Relaxed surfaces of ZrAl2 (Fd-3m)

Miller indices refer to the conventional cell with roughly a = 7.5 Å. A slab's termination, or an adsorbate's site, needn't be the most stable one. Unless it was free, the lattice is the bulk crystal's, which may come from another functional.

A (111) slab (8 Al and 4 Zr atoms), relaxed in RPBE with the first 6 atoms held:
12
Lattice="5.3551 0 0 -2.6775 4.6376 0 0 0 22.1052" pbc="T T F"
Al 1.339 0.744 6.282
Al -0.025 3.106 6.282
Al 2.702 3.106 6.282
Zr 4.016 0.773 7.89
Al 1.339 2.319 8.436
Zr -1.339 3.865 8.983
Al -0.007 1.542 10.666
Al 2.684 1.542 10.666
Al 1.339 3.872 10.666
Zr -1.339 3.865 12.114
Al 4.016 0.773 13.085
Zr 1.339 2.319 13.187

A (111) slab (8 Al and 4 Zr atoms), relaxed in RPBE with the first 6 atoms held:
12
Lattice="5.3551 0 0 -2.6775 4.6376 0 0 0 22.1052" pbc="T T F"
Zr 1.339 2.319 6.45
Al 4.016 0.773 6.558
Zr -1.339 3.865 7.515
Al 0 1.546 8.983
Al 2.678 1.546 8.983
Al 1.339 3.865 8.983
Zr -1.339 3.865 10.624
Al 1.339 2.319 11.2
Zr 4.016 0.773 11.905
Al 1.339 0.744 13.366
Al -0.025 3.106 13.366
Al 2.703 3.106 13.366

A (111) slab with CO added as an adsorbate (8 Al, 1 C, 1 O and 4 Zr atoms), relaxed in RPBE with the first 6 atoms held:
14
Lattice="5.3551 0 0 -2.6775 4.6376 0 0 0 22.1052" pbc="T T F"
Al 1.339 0.744 6.282
Al -0.025 3.106 6.282
Al 2.702 3.106 6.282
Zr 4.016 0.773 7.89
Al 1.339 2.319 8.436
Zr -1.339 3.865 8.983
Al 0.01 1.51 10.638
Al 2.697 1.522 10.623
Al 1.328 3.843 10.668
Zr -1.348 3.78 12.225
Al 4.069 0.82 12.94
Zr 1.406 2.068 13.398
C 2.265 0.247 14.022
O -0.1 3.586 14.231

A (111) slab with CO added as an adsorbate (8 Al, 1 C, 1 O and 4 Zr atoms), relaxed in RPBE with the first 6 atoms held:
14
Lattice="5.3551 0 0 -2.6775 4.6376 0 0 0 22.1052" pbc="T T F"
Al 1.339 0.744 6.282
Al -0.025 3.106 6.282
Al 2.702 3.106 6.282
Zr 4.016 0.773 7.89
Al 1.339 2.319 8.436
Zr -1.339 3.865 8.983
Al 0 1.544 10.643
Al 2.691 1.555 10.641
Al 1.357 3.865 10.648
Zr -1.348 3.846 12.269
Al 4.036 0.747 12.943
Zr 1.386 2.364 13.36
C 3.463 2.976 14.151
O 2.748 2.605 15.125
